Relaxed structures from a DFT study of a regular Hf atom (as a self-trapping site) near the interface of amorphous HfO2 on amorphous SiO2

They can include metastable forms and reference structures, such as a clean host or a free molecule. Learned potentials proposed many of the starting structures, and made any amorphous part.

A periodic cell (Hf40O150Si35, charge -1, net moment 1 μB), relaxed in r2SCAN:
225
Lattice="11 0 0 0 11 0 0 0 24.3671" pbc="T T T"
O 7.042 3.707 0.068
Si 7.993 2.385 0.191
Hf 8.05 7.364 0.171
Hf 3.335 10.784 0.212
O 1.231 3.275 0.557
O 0.817 8.761 0.586
O 7.014 1.273 0.913
Hf 4.338 7.619 0.905
O 9.312 2.812 1.074
O 1.66 0.296 1.244
Hf 10.603 4.618 1.163
O 6.255 8.018 1.225
O 9.04 8.728 1.409
Hf 10.833 10.445 1.412
O 8.726 5.835 1.491
Hf 7.269 10.101 1.49
O 3.997 0.914 1.855
O 3.467 9.305 1.866
O 9.002 0.165 1.976
Hf 2.241 2.12 2.074
O 0.66 5.88 2.278
O 4.155 3.394 2.514
O 3.45 6.723 2.468
Hf 5.657 1.974 2.694
O 0.159 1.376 2.868
O 5.845 10.814 2.923
O 7.384 3.023 2.967
O 0.205 9.154 3.007
Hf 9.244 1.895 3.122
O 9.825 4.135 3.221
Hf 7.906 4.984 3.232
Hf 1.634 7.647 3.219
O 7.547 9.156 3.31
O 1.502 3.462 3.401
Hf 9.337 8.291 3.421
Hf 3.743 10.474 3.498
O 5.984 5.508 3.631
Hf 4.015 5.102 3.685
O 2.545 1.018 3.906
Hf 0.394 5 4.338
O 8.36 6.675 4.327
O 8.199 0.607 4.369
O 10.933 7.117 4.406
O 2.758 8.783 4.451
O 5.36 1.702 4.615
O 2.199 5.994 4.58
Hf 6.684 10.118 4.875
Hf 1.131 1.984 5.001
O 10.021 2.349 5.149
O 4.691 10.193 5.22
O 3.877 3.888 5.311
O 9.287 9.089 5.311
O 7.666 4.436 5.436
O 6.16 8.176 5.446
O 0.285 0.167 5.645
O 4.483 6.296 5.563
Hf 6.548 6.226 5.733
O 1.284 3.891 5.816
O 10.195 5.319 6.029
Hf 9.195 0.336 6.111
Hf 4.134 8.379 6.136
Hf 9.856 7.324 6.235
Hf 4.463 2.194 6.345
O 2.422 1.639 6.604
Hf 9.116 3.623 6.574
Hf 2.768 5.157 6.595
O 7.316 10.677 6.694
O 8.072 6.817 7.061
O 0.506 8.044 7.125
O 8.442 1.847 7.179
Hf 0.865 10.092 7.179
O 2.81 9.72 7.321
O 4.892 0.597 7.549
O 3.177 7.025 7.454
O 5.885 2.948 7.564
O 9.847 10.245 7.742
O 3.406 3.685 7.937
O 5.106 8.745 7.881
O 0.012 3.059 7.983
O 1.267 5.519 8.018
O 5.85 5.797 8.016
Hf 6.803 1.076 8.319
Hf 1.831 2.242 8.507
O 8.815 4.26 8.475
O 0.89 0.453 8.641
Hf 1.689 7.414 8.802
Hf 7.789 6.037 8.939
Hf 4.053 10.364 8.937
Hf 5.114 3.995 9.24
Hf 10.836 4.633 9.226
O 9.794 6.497 9.249
Hf 4.907 7.375 9.324
O 3.292 1.258 9.517
O 0.446 8.905 9.617
O 6.077 10.44 9.602
O 8.465 0.935 9.696
O 3.201 8.497 9.654
Hf 10.132 10.74 9.729
O 6.938 7.588 9.812
O 3.804 5.785 9.912
O 5.86 2.166 10.079
O 6.857 4.63 10.154
O 1.4 3.533 10.26
Hf 7.995 2.888 10.406
O 1.079 6.251 10.492
O 9.083 9.223 10.681
O 9.862 3.685 10.847
Hf 10.415 7.639 10.905
O 3.982 3.643 11.025
Hf 7.069 9.362 10.966
O 10.915 0.872 11.108
O 5.13 8.327 11.296
O 3.891 10.584 11.272
Hf 4.203 1.661 11.4
Hf 2.596 5.055 11.443
Hf 0.258 2.599 11.865
O 8.987 6.596 11.923
Si 4.183 9.301 12.201
O 7.308 10.831 12.21
O 2.358 1.893 12.343
O 7.86 2.381 12.318
O 0.372 7.879 12.586
O 5.432 1.561 12.925
Si 7.008 1.196 13.01
O 1.025 4.348 12.958
O 3.48 5.915 13.003
O 7.261 8.188 12.978
O 2.917 8.698 13.012
Si 8.395 7.043 13.332
O 5.19 9.732 13.431
Si 1.826 1.435 13.831
O 0.299 1.924 13.771
O 1.944 10.862 14.017
Si 0.061 7.602 14.131
Si 6.17 8.672 14.138
O 7.702 5.864 14.191
O 9.64 4.157 14.265
O 9.456 7.793 14.313
Si 0.24 4.558 14.406
Si 4.321 6.051 14.365
O 5.365 7.311 14.427
Si 2.296 9.353 14.371
O 7.467 0.952 14.558
O 5.063 4.619 14.601
O 0.427 6.137 14.665
O 2.775 2.169 14.898
O 0.972 8.644 14.954
Si 8.404 4.756 15.148
O 7.052 9.4 15.287
O 3.386 9.316 15.567
O 3.468 6.298 15.746
Si 7.657 10.878 15.723
O 7.22 3.807 15.757
O 0.701 3.885 15.805
Si 5.601 3.915 15.962
O 4.935 2.465 16.274
O 9.197 10.912 16.266
Si 3.385 2.015 16.38
O 9.138 5.44 16.418
O 3.095 0.531 16.924
O 0.299 1.446 16.856
O 6.81 0.304 17.03
Si 3.355 9.957 17.044
Si 0.888 2.962 17.108
O 5.074 4.834 17.215
Si 4.212 6.222 17.19
O 2.49 2.941 17.372
O 5.336 7.364 17.426
Si 10.001 0.668 17.458
O 4.763 9.84 17.747
Si 8.946 5.729 17.983
O 2.353 9.107 17.986
O 9.14 1.821 18.243
O 7.644 6.589 18.219
Si 6.17 10.401 18.183
O 3.114 6.514 18.347
O 0.151 3.49 18.462
O 10.219 6.549 18.527
O 7.03 9.07 18.536
Si 6.454 7.555 18.579
O 10.384 10.598 18.619
O 8.706 4.355 18.792
Si 9.685 3.115 19.068
Si 2.604 7.903 19.051
O 5.982 0.297 19.493
O 1.228 7.606 19.777
Si 10.684 7.234 19.906
O 5.907 7.151 20.054
Si 9.896 10.213 20.12
O 3.651 8.407 20.197
O 9.876 8.603 20.238
O 8.416 10.774 20.433
Si 7.019 0.53 20.69
O 9.683 2.873 20.684
O 7.21 2.117 20.808
O 10.485 6.172 21.119
Si 4.73 7.576 21.084
O 10.897 10.902 21.194
Si 8.368 2.871 21.641
O 3.944 6.293 21.681
O 7.825 4.346 22.005
O 6.332 10.98 22.032
O 5.418 8.507 22.238
O 0.989 1.885 22.593
O 1.031 7.521 22.649
Si 0.425 0.346 22.651
O 5.213 4.246 22.652
Si 10.666 6.586 22.682
O 2.601 4.13 22.759
Si 3.884 5.161 22.859
O 8.549 2.061 23.047
Si 6.152 9.733 23.013
O 1.729 10.298 22.952
Si 6.698 4.652 23.145
O 9.423 7.457 23.158
Si 1.988 2.813 23.497
O 6.78 6.183 23.556
Si 1.594 8.701 23.567
O 10.779 5.333 23.707
O 3.195 8.633 23.843
O 7.521 9.346 23.782
O 10.449 0.052 23.873
O 3.134 1.802 24.043
O 3.934 5.942 24.264
O 5.284 10.262 24.294

A periodic cell (Hf40O150Si35, charge -2), relaxed in r2SCAN:
225
Lattice="11 0 0 0 11 0 0 0 24.3671" pbc="T T T"
O 7.039 3.656 0.034
Si 8.01 2.349 0.174
Hf 8.039 7.335 0.169
Hf 3.303 10.75 0.272
O 0.799 8.671 0.481
O 1.222 3.277 0.557
O 7.059 1.217 0.902
Hf 4.317 7.577 0.944
O 9.32 2.771 1.056
Hf 10.57 4.622 1.149
O 6.238 8.004 1.209
O 1.569 0.28 1.273
Hf 10.818 10.275 1.277
O 8.695 5.773 1.41
O 9.046 8.702 1.394
Hf 7.304 10.091 1.496
O 3.969 0.881 1.877
O 3.492 9.297 1.852
O 9.108 0.144 1.988
Hf 2.268 2.153 2.09
O 0.582 5.949 2.186
O 4.248 3.343 2.467
O 3.417 6.667 2.484
Hf 5.686 1.926 2.706
O 7.402 2.991 2.93
O 5.837 10.791 2.91
O 0.264 1.725 2.969
O 0.221 9.162 2.984
Hf 9.278 1.921 3.111
O 9.819 4.124 3.224
Hf 7.915 4.96 3.191
Hf 1.596 7.53 3.284
O 7.556 9.159 3.294
O 1.847 3.702 3.382
Hf 9.381 8.354 3.469
Hf 3.675 10.453 3.536
O 5.955 5.459 3.574
Hf 3.956 5.006 3.667
O 2.548 1.05 3.928
O 8.178 0.607 4.337
Hf 0.479 5.048 4.25
O 8.321 6.686 4.289
O 10.87 7.138 4.444
O 2.768 8.803 4.481
O 5.396 1.707 4.645
O 2.29 6.056 4.724
Hf 6.674 10.138 4.838
Hf 1.087 2.083 4.966
O 9.936 2.28 5.198
O 4.685 10.219 5.23
O 3.928 3.91 5.362
O 7.64 4.417 5.401
O 6.166 8.226 5.414
O 9.241 9.137 5.364
O 4.559 6.325 5.609
Hf 6.581 6.263 5.578
O 0.288 0.207 5.652
O 1.334 3.852 5.886
Hf 9.196 0.363 6.071
O 10.185 5.284 6.065
Hf 4.14 8.369 6.112
Hf 9.845 7.282 6.226
Hf 4.461 2.213 6.346
Hf 9.08 3.641 6.534
O 2.457 1.621 6.613
Hf 2.727 5.193 6.581
O 7.284 10.678 6.698
O 8.02 6.759 7.047
O 0.464 8.081 7.146
O 8.377 1.845 7.179
Hf 0.846 10.128 7.182
O 2.783 9.722 7.351
O 4.893 0.576 7.549
O 3.172 7.05 7.487
O 5.929 2.897 7.616
O 9.828 10.342 7.761
O 5.091 8.761 7.894
O 0.004 3.042 8.043
O 3.436 3.687 7.98
O 1.246 5.541 8.069
Hf 6.782 0.989 8.225
O 5.785 5.761 8.173
Hf 1.849 2.269 8.442
O 8.792 4.244 8.482
O 0.916 0.46 8.686
Hf 1.671 7.449 8.798
Hf 7.765 6.017 8.935
Hf 4.012 10.353 8.931
Hf 5.103 4.02 9.244
Hf 10.811 4.64 9.224
O 9.756 6.5 9.291
Hf 4.893 7.378 9.322
O 3.318 1.283 9.512
O 0.413 8.952 9.637
O 6.094 10.449 9.597
O 8.434 1.101 9.665
O 3.182 8.517 9.686
Hf 10.123 10.787 9.722
O 6.934 7.597 9.819
O 3.764 5.815 9.953
O 5.961 2.198 10.074
O 6.892 4.614 10.222
O 1.393 3.57 10.289
O 1.058 6.308 10.528
Hf 7.983 2.904 10.567
O 9.052 9.271 10.658
O 9.839 3.708 10.904
Hf 10.399 7.673 10.906
O 3.992 3.654 11.036
Hf 7.048 9.358 10.969
O 10.835 0.904 11.149
O 5.125 8.328 11.312
O 3.896 10.594 11.277
Hf 4.208 1.678 11.366
Hf 2.579 5.082 11.429
Hf 0.286 2.626 11.86
O 8.994 6.629 11.967
Si 4.174 9.308 12.202
O 7.313 10.864 12.201
O 2.374 1.876 12.336
O 7.845 2.422 12.44
O 0.323 7.971 12.608
O 5.413 1.568 12.925
Si 6.976 1.187 13.046
O 1.022 4.363 12.969
O 3.465 5.918 13.015
O 7.252 8.207 13.006
O 2.909 8.704 13.016
Si 8.391 7.071 13.366
O 5.182 9.74 13.44
Si 1.837 1.435 13.825
O 0.321 1.946 13.772
O 1.926 10.861 14.027
Si 0.038 7.639 14.145
O 7.7 5.877 14.212
Si 6.148 8.675 14.155
O 9.636 4.155 14.266
Si 0.233 4.576 14.402
Si 4.307 6.047 14.368
O 5.348 7.311 14.44
O 9.436 7.825 14.366
Si 2.29 9.355 14.376
O 7.412 0.933 14.592
O 5.06 4.617 14.604
O 0.397 6.16 14.646
O 2.795 2.157 14.894
O 0.978 8.644 14.985
Si 8.403 4.754 15.148
O 7.027 9.39 15.319
O 3.392 9.323 15.562
Si 7.656 10.859 15.745
O 7.218 3.802 15.754
O 0.713 3.915 15.802
O 3.455 6.284 15.752
Si 5.601 3.909 15.961
O 9.215 10.918 16.227
O 4.945 2.453 16.278
Si 3.392 2.005 16.379
O 9.146 5.421 16.419
O 0.311 1.462 16.824
O 3.094 0.528 16.936
Si 3.365 9.952 17.043
O 6.864 0.283 17.084
Si 0.898 2.976 17.092
O 5.072 4.823 17.216
Si 4.199 6.204 17.195
Si 10.017 0.673 17.424
O 2.5 2.946 17.359
O 5.308 7.358 17.441
O 4.783 9.845 17.725
Si 8.938 5.72 17.979
O 2.375 9.089 17.982
O 9.162 1.824 18.219
O 7.613 6.551 18.189
Si 6.184 10.376 18.211
O 3.095 6.481 18.349
O 0.165 3.493 18.451
O 10.195 6.569 18.505
Si 6.436 7.519 18.59
O 7.019 9.032 18.568
O 10.403 10.588 18.566
O 8.718 4.348 18.794
Si 2.604 7.88 19.048
Si 9.702 3.11 19.061
O 5.982 0.27 19.517
O 1.216 7.597 19.75
Si 10.67 7.236 19.892
O 5.895 7.093 20.056
Si 9.928 10.222 20.079
O 3.654 8.375 20.19
O 9.879 8.615 20.213
O 8.455 10.799 20.387
Si 7.049 0.527 20.686
O 9.707 2.858 20.671
O 7.234 2.116 20.777
O 10.445 6.169 21.086
Si 4.731 7.553 21.095
O 10.966 10.907 21.114
Si 8.388 2.86 21.631
O 3.939 6.282 21.702
O 7.842 4.331 21.99
O 6.397 10.979 22.036
O 5.436 8.518 22.199
Si 0.459 0.313 22.602
O 1.011 1.855 22.589
O 5.224 4.225 22.62
O 1.038 7.49 22.558
Si 10.664 6.557 22.659
O 2.618 4.093 22.757
Si 3.893 5.129 22.869
O 1.757 10.259 22.917
O 8.566 2.036 23.024
Si 6.145 9.738 23.012
Si 6.707 4.625 23.129
O 9.429 7.434 23.16
Si 1.982 2.796 23.521
O 6.781 6.159 23.527
Si 1.626 8.646 23.492
O 10.803 5.292 23.646
O 3.206 8.568 23.835
O 7.504 9.337 23.795
O 10.43 10.975 23.762
O 3.112 1.788 24.101
O 5.239 10.293 24.236
O 3.955 5.894 24.278

A periodic cell (Hf40O150Si35, charge -1, net moment 1 μB), relaxed in r2SCAN:
225
Lattice="11 0 0 0 11 0 0 0 24.3671" pbc="T T T"
O 7.033 3.692 0.082
Si 7.987 2.37 0.201
Hf 8.046 7.351 0.183
Hf 3.332 10.787 0.202
O 1.244 3.26 0.562
O 0.812 8.753 0.599
O 7.003 1.256 0.913
Hf 4.334 7.622 0.898
O 9.31 2.794 1.078
O 1.656 0.293 1.232
Hf 10.597 4.605 1.163
O 6.253 8.015 1.239
O 9.025 8.704 1.432
Hf 10.83 10.447 1.428
O 8.727 5.797 1.468
Hf 7.257 10.087 1.498
O 3.98 0.914 1.856
O 3.463 9.301 1.861
O 8.988 0.15 1.985
Hf 2.217 2.104 2.096
O 0.647 5.869 2.285
O 4.141 3.391 2.511
O 3.439 6.719 2.451
Hf 5.643 1.97 2.692
O 0.146 1.333 2.858
O 5.831 10.81 2.922
O 7.377 3.008 2.964
O 0.202 9.153 3.02
Hf 9.241 1.88 3.13
O 9.818 4.121 3.225
Hf 7.905 4.97 3.22
Hf 1.63 7.641 3.217
O 7.545 9.172 3.337
O 1.472 3.436 3.414
Hf 9.331 8.303 3.45
Hf 3.731 10.466 3.498
O 5.982 5.504 3.621
Hf 4.013 5.104 3.671
O 2.531 1.006 3.927
Hf 0.388 4.988 4.339
O 8.347 6.676 4.292
O 8.203 0.603 4.387
O 10.933 7.116 4.423
O 2.772 8.766 4.443
O 5.355 1.698 4.615
O 2.193 5.989 4.565
Hf 6.668 10.142 4.884
Hf 1.141 1.973 5.056
O 10.034 2.337 5.149
O 4.675 10.207 5.226
O 3.875 3.893 5.293
O 7.673 4.439 5.424
O 6.15 8.192 5.447
O 9.305 9.089 5.353
O 4.475 6.313 5.545
Hf 6.546 6.237 5.7
O 0.307 0.166 5.754
O 1.291 3.897 5.818
O 10.189 5.314 6.032
Hf 9.213 0.306 6.128
Hf 4.134 8.395 6.142
Hf 4.448 2.204 6.343
Hf 9.898 7.323 6.26
O 2.424 1.653 6.646
Hf 9.123 3.612 6.56
Hf 2.771 5.178 6.581
O 7.324 10.654 6.707
O 8.073 6.828 7.024
O 8.421 1.844 7.137
O 0.518 8.089 7.15
Hf 0.853 10.127 7.341
O 2.806 9.746 7.353
O 4.915 0.595 7.529
O 5.885 2.953 7.544
O 3.212 7.038 7.475
O 9.837 10.341 7.844
O 3.42 3.719 7.906
O 5.113 8.768 7.893
O 10.995 3.06 7.958
O 1.25 5.574 7.961
O 5.842 5.815 7.987
Hf 6.812 1.085 8.283
O 8.762 4.231 8.483
Hf 1.841 2.286 8.582
O 0.91 0.497 8.83
Hf 1.714 7.419 8.817
Hf 7.792 6.075 8.894
Hf 4.075 10.383 8.938
Hf 5.097 4.023 9.202
Hf 10.866 4.636 9.211
O 9.791 6.52 9.195
Hf 4.89 7.369 9.314
O 3.384 1.313 9.507
O 0.475 8.941 9.607
O 6.107 10.477 9.61
O 8.468 1.011 9.668
O 3.218 8.52 9.669
O 6.949 7.615 9.776
Hf 10.129 10.863 9.842
O 3.751 5.798 9.907
O 5.961 2.23 10.05
O 1.477 3.649 10.09
O 6.826 4.707 10.14
Hf 7.981 3.001 10.234
O 1.059 6.268 10.484
O 9.095 9.255 10.662
O 9.833 3.803 10.823
Hf 10.417 7.663 10.86
Hf 7.074 9.355 10.942
O 4.037 3.651 10.977
O 10.698 1.07 11.296
O 5.15 8.322 11.278
O 3.925 10.597 11.258
Hf 4.258 1.681 11.411
Hf 2.523 4.936 11.387
O 9.011 6.612 11.917
Si 4.194 9.299 12.172
O 7.427 10.828 12.181
O 8.216 2.313 12.343
O 2.557 1.932 12.404
Hf 10.305 2.59 12.41
O 0.358 7.947 12.55
O 5.658 1.69 12.832
O 0.809 4.187 12.941
Si 7.17 1.184 12.979
O 3.369 5.814 13.013
O 7.262 8.176 12.969
O 2.956 8.665 13.001
Si 8.415 7.057 13.322
O 5.22 9.748 13.389
Si 1.88 1.451 13.781
O 0.317 1.782 13.916
O 2.057 10.867 13.956
Si 0.069 7.64 14.089
Si 6.151 8.651 14.112
O 7.746 5.853 14.178
O 9.614 4.057 14.282
Si 4.264 6.023 14.327
O 5.318 7.292 14.35
O 9.466 7.82 14.307
Si 2.339 9.36 14.346
Si 0.235 4.564 14.427
O 7.582 0.928 14.536
O 5.051 4.615 14.59
O 0.402 6.145 14.593
O 2.738 2.195 14.933
O 1.004 8.653 14.922
Si 8.38 4.737 15.162
O 7.039 9.379 15.265
O 3.409 9.31 15.565
O 3.443 6.293 15.725
Si 7.667 10.843 15.716
O 7.191 3.797 15.751
O 0.676 3.925 15.841
Si 5.566 3.913 15.957
O 4.909 2.466 16.291
O 9.188 10.869 16.309
Si 3.354 2.015 16.397
O 9.156 5.398 16.411
O 3.072 0.525 16.927
O 0.269 1.458 16.872
O 6.77 0.298 16.977
Si 3.344 9.953 17.043
Si 0.867 2.967 17.127
O 5.058 4.845 17.204
Si 4.194 6.231 17.165
O 2.465 2.937 17.403
O 5.316 7.38 17.384
Si 9.989 0.66 17.483
O 4.739 9.846 17.779
Si 8.927 5.717 17.977
O 2.336 9.095 17.972
O 7.618 6.583 18.143
Si 6.161 10.407 18.161
O 9.112 1.81 18.257
O 3.105 6.513 18.331
O 0.116 3.497 18.472
O 10.187 6.542 18.533
Si 6.441 7.561 18.535
O 7.03 9.074 18.489
O 10.394 10.6 18.643
O 8.669 4.349 18.788
Si 2.591 7.897 19.043
Si 9.653 3.112 19.077
O 6.003 0.311 19.468
O 1.214 7.59 19.763
Si 10.672 7.223 19.911
O 5.902 7.161 20.012
Si 9.892 10.205 20.138
O 3.637 8.394 20.192
O 9.869 8.594 20.245
O 8.411 10.764 20.438
Si 7.015 0.523 20.689
O 9.662 2.877 20.69
O 7.198 2.11 20.822
O 10.48 6.162 21.122
Si 4.73 7.564 21.064
O 10.884 10.895 21.213
Si 8.352 2.867 21.656
O 3.958 6.271 21.656
O 7.812 4.341 22.023
O 6.315 10.957 22.017
O 5.421 8.485 22.225
O 0.97 1.883 22.604
Si 0.412 0.343 22.67
O 5.204 4.232 22.668
Si 10.664 6.574 22.687
O 1.02 7.521 22.651
O 2.594 4.123 22.754
Si 3.877 5.154 22.852
Si 6.149 9.713 23.008
O 1.715 10.294 22.961
O 8.54 2.05 23.055
Si 6.686 4.641 23.166
O 9.414 7.435 23.164
Si 1.992 2.802 23.496
O 6.762 6.173 23.579
Si 1.584 8.697 23.576
O 10.789 5.319 23.706
O 3.187 8.632 23.837
O 7.518 9.331 23.78
O 10.434 0.045 23.888
O 3.146 1.78 23.998
O 3.919 5.951 24.246
O 5.279 10.239 24.287

A periodic cell (Hf40O150Si35, charge -2), relaxed in r2SCAN:
225
Lattice="11 0 0 0 11 0 0 0 24.3671" pbc="T T T"
O 7.03 3.648 0.095
Si 8.007 2.33 0.196
Hf 8.041 7.332 0.198
Hf 3.305 10.752 0.192
O 1.264 3.228 0.573
O 0.752 8.723 0.564
O 7.006 1.202 0.87
Hf 4.312 7.597 0.933
O 9.335 2.756 1.057
O 1.62 0.265 1.235
Hf 10.609 4.603 1.163
O 8.73 5.709 1.337
O 6.241 8.008 1.275
Hf 10.818 10.381 1.44
O 9.006 8.637 1.506
Hf 7.295 10.053 1.536
O 3.928 0.881 1.843
O 3.454 9.276 1.844
O 9.009 0.149 1.992
Hf 2.176 2.074 2.141
O 0.606 5.874 2.328
O 4.123 3.329 2.482
O 3.394 6.691 2.47
Hf 5.634 1.911 2.588
O 5.801 10.754 2.843
O 0.18 1.326 2.914
O 7.377 2.924 2.889
Hf 7.852 4.89 3.059
O 0.206 9.09 3.053
Hf 9.284 1.892 3.164
O 9.79 4.146 3.154
Hf 1.603 7.549 3.315
O 1.486 3.453 3.435
O 7.637 9.291 3.437
O 5.921 5.451 3.452
Hf 3.68 10.428 3.495
Hf 9.352 8.278 3.581
Hf 3.964 5.029 3.657
O 2.557 1.02 3.978
O 8.208 6.658 4.048
O 8.315 0.631 4.448
Hf 0.323 4.922 4.432
O 2.783 8.744 4.449
O 5.485 1.585 4.53
O 2.176 5.941 4.603
O 10.896 7.049 4.563
Hf 6.605 10.295 4.858
Hf 1.127 1.991 5.111
O 10.117 2.609 5.087
O 4.607 10.282 5.237
O 3.895 3.826 5.266
O 7.632 4.436 5.277
O 6.106 8.292 5.328
Hf 6.601 6.341 5.429
O 4.543 6.277 5.533
O 9.342 8.94 5.527
O 0.277 0.191 5.8
O 1.35 3.899 5.871
O 10.143 5.274 6.133
Hf 9.209 0.091 6.223
Hf 4.433 2.057 6.199
Hf 4.155 8.418 6.181
Hf 8.964 3.613 6.541
Hf 2.848 5.157 6.623
Hf 9.98 7.257 6.575
O 2.426 1.615 6.663
O 7.292 10.61 6.705
O 7.95 6.731 6.947
O 8.535 1.758 7.085
O 0.673 8.124 7.211
O 5.863 2.874 7.312
O 2.908 9.815 7.298
Hf 0.965 10.149 7.374
O 4.954 0.606 7.526
O 3.277 7.039 7.51
O 3.469 3.718 7.93
O 1.282 5.598 7.936
O 5.176 8.742 7.898
O 9.91 10.234 7.916
O 0.06 3.011 7.988
O 5.737 5.759 8.244
Hf 6.859 1.159 8.273
O 8.866 4.301 8.474
Hf 1.895 2.319 8.598
O 0.97 0.486 8.877
Hf 7.731 6.06 8.894
O 9.769 6.688 8.897
Hf 1.812 7.372 8.958
Hf 4.148 10.446 8.961
Hf 5.334 3.855 9.071
Hf 10.886 4.642 9.143
Hf 4.871 7.399 9.347
O 3.428 1.341 9.539
O 8.539 1.043 9.626
O 3.245 8.693 9.629
O 6.169 10.486 9.566
O 0.535 8.907 9.689
O 6.951 7.631 9.788
Hf 10.183 10.89 9.88
O 3.366 6.163 10.038
O 5.989 2.118 10.103
O 1.502 3.661 10.089
Hf 8.037 3.027 10.222
O 6.921 4.698 10.248
O 0.847 6.179 10.463
O 9.104 9.306 10.677
O 9.887 3.833 10.807
Hf 10.367 7.648 10.782
O 4.11 3.789 10.857
Hf 7.087 9.391 10.92
O 10.724 1.096 11.345
O 5.15 8.394 11.291
O 4.016 10.714 11.324
Hf 4.295 1.812 11.417
Hf 2.509 4.941 11.387
O 8.917 6.609 11.81
Si 4.215 9.382 12.196
O 7.357 10.863 12.184
O 2.58 2.125 12.419
O 8.24 2.324 12.375
Hf 10.309 2.647 12.413
O 0.333 7.862 12.477
O 5.665 1.79 12.881
O 2.929 8.739 12.95
Si 7.16 1.224 12.992
O 0.786 4.257 12.967
O 7.226 8.182 12.957
O 3.357 5.815 13.053
Si 8.366 7.034 13.24
O 5.199 9.761 13.471
Si 1.904 1.555 13.765
O 0.341 1.86 13.931
O 2.099 10.963 13.879
Si 0.042 7.645 14.025
O 7.712 5.829 14.112
Si 6.152 8.651 14.132
O 9.433 7.782 14.219
O 9.618 4.094 14.31
Si 2.284 9.44 14.275
Si 4.254 6.027 14.354
O 5.318 7.294 14.396
O 7.579 0.927 14.548
Si 0.235 4.616 14.455
O 5.041 4.618 14.627
O 0.412 6.2 14.648
O 0.91 8.765 14.796
O 2.758 2.239 14.96
Si 8.358 4.768 15.146
O 7.067 9.369 15.279
O 3.299 9.332 15.537
Si 7.696 10.837 15.714
O 7.194 3.816 15.768
O 3.44 6.293 15.762
O 0.674 3.971 15.874
Si 5.568 3.913 15.982
O 4.924 2.46 16.33
O 9.229 10.869 16.285
Si 3.361 2.029 16.42
O 9.106 5.485 16.384
O 3.054 0.54 16.946
O 0.288 1.479 16.87
O 6.844 0.289 17.01
Si 3.325 9.963 17.013
Si 0.877 2.989 17.138
O 5.057 4.835 17.238
Si 4.188 6.218 17.198
O 2.474 2.957 17.425
O 5.31 7.363 17.434
Si 10.01 0.668 17.468
O 4.77 9.851 17.645
Si 8.929 5.739 17.964
O 2.368 9.103 17.994
O 9.123 1.815 18.237
O 7.631 6.601 18.208
Si 6.157 10.401 18.15
O 3.094 6.503 18.361
O 0.127 3.497 18.493
O 10.207 6.543 18.515
O 6.992 9.066 18.546
Si 6.429 7.548 18.585
O 10.415 10.613 18.634
O 8.677 4.351 18.741
Si 9.651 3.115 19.063
Si 2.597 7.898 19.061
O 5.951 0.3 19.458
O 1.206 7.616 19.767
Si 10.665 7.23 19.9
O 5.892 7.118 20.052
Si 9.88 10.211 20.117
O 3.646 8.381 20.212
O 9.848 8.598 20.216
O 8.395 10.78 20.371
Si 6.99 0.509 20.664
O 9.628 2.883 20.675
O 7.166 2.097 20.814
O 10.459 6.162 21.103
Si 4.721 7.536 21.099
O 10.846 10.886 21.223
Si 8.324 2.855 21.648
O 3.937 6.247 21.681
O 7.784 4.324 22.033
O 6.335 10.911 21.996
O 5.423 8.453 22.249
O 0.928 1.863 22.621
O 0.999 7.513 22.617
Si 0.38 0.32 22.685
O 5.189 4.208 22.697
Si 10.654 6.553 22.676
O 2.584 4.089 22.759
Si 3.858 5.127 22.878
O 8.533 2.029 23.036
Si 6.147 9.695 23.019
O 1.688 10.268 22.953
Si 6.671 4.619 23.195
O 9.395 7.4 23.162
Si 1.986 2.761 23.498
O 6.734 6.148 23.614
Si 1.559 8.671 23.564
O 10.826 5.301 23.685
O 3.157 8.59 23.841
O 7.512 9.316 23.804
O 10.406 0.009 23.902
O 3.144 1.715 23.928
O 3.892 5.922 24.271
O 5.242 10.234 24.253
